Relaxed surfaces of MgZn3O4 (Pmn21)

Miller indices refer to the conventional cell with roughly a = 6.5 Å, b = 5.6 Å, c = 5.2 Å. A slab's termination, or an adsorbate's site, needn't be the most stable one. Unless it was free, the lattice is the bulk crystal's, which may come from another functional.

A (010) slab (4 Mg, 16 O and 12 Zn atoms), relaxed in r2SCAN+rVV10:
32
Lattice="5.1729 0 0 0 6.4728 0 0 0 23.676" pbc="T T F"
O 3.201 1.63 7.198
O 3.201 4.843 7.198
Zn 5.013 1.613 7.491
Zn 5.013 4.86 7.491
Zn 2.614 0 7.979
Mg 2.586 3.236 8.023
O 0.638 0 8.144
O 0.638 3.236 8.127
O 3.213 3.236 9.935
Mg 0.026 0 10.038
O 3.238 0 9.952
Zn 0.004 3.236 10.057
O 0.642 1.615 10.926
Zn 2.623 1.613 10.863
O 0.642 4.858 10.926
Zn 2.623 4.859 10.863
Zn 0.036 1.623 12.813
O 3.229 1.622 12.75
Zn 0.036 4.85 12.813
O 3.229 4.851 12.75
Zn 2.591 0 13.619
Mg 2.612 3.236 13.638
O 0.627 0 13.741
O 0.652 3.236 13.724
O 3.225 0 15.549
O 3.225 3.236 15.532
Mg 0 0 15.653
Zn 0.027 3.236 15.697
Zn 2.427 1.624 16.185
Zn 2.427 4.849 16.185
O 0.615 1.607 16.478
O 0.615 4.866 16.478

A (110) slab (6 Mg, 24 O and 18 Zn atoms), relaxed in r2SCAN+rVV10:
48
Lattice="5.1729 0 0 0 8.5639 0 0 0 26.3503" pbc="T T F"
O 0.636 7.92 7.159
Zn 2.46 7.732 7.406
O 3.233 6.047 7.578
Zn 5.068 6.304 7.729
O 0.636 2.459 8.272
Mg 0.014 0.658 8.446
O 3.227 0.578 8.534
Zn 2.457 2.328 8.56
Mg 2.598 5.432 9.291
O 0.64 5.488 9.327
Zn 0.023 3.641 9.632
O 3.227 3.639 9.712
O 0.613 0.003 10.266
Zn 2.589 8.519 10.35
O 3.203 6.693 10.695
Zn 0.012 6.751 10.72
Zn 2.595 3.042 11.489
O 0.624 3.065 11.452
Zn 0.017 1.213 11.693
O 3.207 1.19 11.741
O 0.621 6.119 12.474
Zn 2.597 6.111 12.474
Mg 0.014 4.295 12.838
O 3.219 4.285 12.87
O 0.632 0.612 13.48
Mg 2.601 0.602 13.512
Zn 0.011 7.35 13.876
O 3.207 7.342 13.877
O 0.621 3.707 14.609
Zn 2.604 3.684 14.657
O 3.211 1.832 14.898
Zn 0.008 1.855 14.862
Zn 2.599 6.71 15.63
O 0.617 6.768 15.655
Zn 0.003 4.942 16.001
O 3.199 4.894 16.085
O 0.64 1.258 16.638
Zn 2.61 1.256 16.718
O 3.226 7.973 17.023
Mg 0.012 8.029 17.059
Zn 5.044 2.569 17.79
O 0.641 4.32 17.816
Mg 2.6 4.239 17.904
O 3.223 2.438 18.079
Zn 2.481 7.157 18.621
O 0.646 7.414 18.773
Zn 5.046 5.729 18.944
O 3.222 5.541 19.191

A (120) slab (8 Mg, 32 O and 24 Zn atoms), relaxed in r2SCAN+rVV10:
64
Lattice="5.1729 0 0 0 14.1078 0 0 0 25.4774" pbc="T T F"
O 3.226 3.697 7.177
Zn 5.051 3.902 7.413
O 0.635 5.598 7.366
Zn 2.459 5.348 7.54
O 3.221 0.731 8.51
Mg 2.6 2.527 8.581
O 0.644 2.604 8.656
Zn 5.038 0.863 8.765
O 3.229 6.35 9.035
Mg 0.013 6.447 8.987
O 0.633 8.226 9.318
Zn 2.456 8.026 9.54
O 3.216 11.849 9.781
Zn 2.626 13.661 9.882
Zn 5.039 11.985 10.016
O 0.647 13.74 10.011
O 3.209 3.333 10.335
Zn 0.016 3.405 10.418
O 0.62 5.261 10.513
Zn 2.599 5.178 10.557
Zn 0.02 8.92 10.981
O 3.226 8.924 11.035
Mg 2.597 10.767 11.225
O 0.647 10.775 11.271
O 3.233 0.349 11.701
Mg 0.03 0.394 11.746
Zn 2.625 2.205 11.85
O 0.634 2.249 11.881
O 3.22 5.937 12.258
Zn 0.039 5.964 12.272
O 0.625 7.824 12.523
Zn 2.59 7.787 12.501
Zn 0.003 11.519 12.976
O 3.212 11.482 12.954
Zn 2.626 13.342 13.206
O 0.634 13.369 13.219
O 3.221 2.95 13.596
Zn 0.038 2.994 13.627
Mg 2.616 4.804 13.732
O 0.646 4.849 13.776
O 3.233 8.531 14.206
Mg 0.011 8.54 14.253
O 0.64 10.382 14.443
Zn 2.606 10.386 14.497
Zn 0.012 0.02 14.92
O 3.206 14.045 14.965
Zn 2.603 1.794 15.059
O 0.622 1.866 15.143
O 3.233 5.566 15.467
Zn 2.452 7.321 15.462
Zn 0.04 5.645 15.596
O 0.629 7.458 15.696
Zn 5.042 11.28 15.937
O 3.219 11.08 16.16
O 0.642 12.957 16.443
Mg 2.6 12.859 16.491
Zn 2.452 4.336 16.712
O 3.231 2.594 16.821
Mg 0.013 2.671 16.896
O 0.634 4.468 16.968
Zn 5.046 13.959 17.937
Zn 2.464 1.297 18.064
O 3.222 13.708 18.111
O 0.64 1.502 18.3

A (010) slab (6 Mg, 24 O and 18 Zn atoms), relaxed in r2SCAN+rVV10 with the first 24 atoms held:
48
Lattice="5.1729 0 0 0 6.4728 0 0 0 29.2834" pbc="T T F"
O 0.607 1.606 10.897
Zn 2.588 1.618 10.909
O 0.607 4.867 10.897
Zn 2.588 4.855 10.909
Zn 0.001 1.619 12.767
O 3.194 1.63 12.779
O 3.194 4.842 12.779
Zn 0.001 4.854 12.767
O 0.606 0 13.714
Zn 2.586 0 13.693
O 0.62 3.236 13.712
Mg 2.585 3.236 13.711
O 3.207 0 15.571
Mg 5.172 0 15.572
O 3.192 3.236 15.569
Zn 5.172 3.236 15.591
O 0.607 1.606 16.505
Zn 2.588 1.618 16.516
O 0.607 4.867 16.505
Zn 2.588 4.855 16.516
Zn 0.001 1.619 18.375
O 3.194 1.63 18.386
O 3.194 4.842 18.386
Zn 0.001 4.854 18.375
O 3.166 1.629 7.214
O 3.166 4.844 7.214
Zn 4.984 1.615 7.474
Zn 4.984 4.858 7.474
Zn 2.583 0 8.006
Mg 2.555 3.236 8.045
O 0.604 0 8.125
O 0.605 3.236 8.117
O 3.194 0 9.979
Mg 5.153 0 10.011
O 3.174 3.236 9.958
Zn 5.137 3.236 10.04
Zn 2.551 0 19.244
O 0.588 0 19.325
O 0.607 3.236 19.305
Mg 2.567 3.236 19.273
O 3.192 0 21.166
Mg 5.141 0 21.238
O 3.191 3.236 21.159
Zn 5.169 3.236 21.278
Zn 2.397 1.622 21.81
Zn 2.397 4.851 21.81
O 0.58 1.607 22.069
O 0.58 4.866 22.069
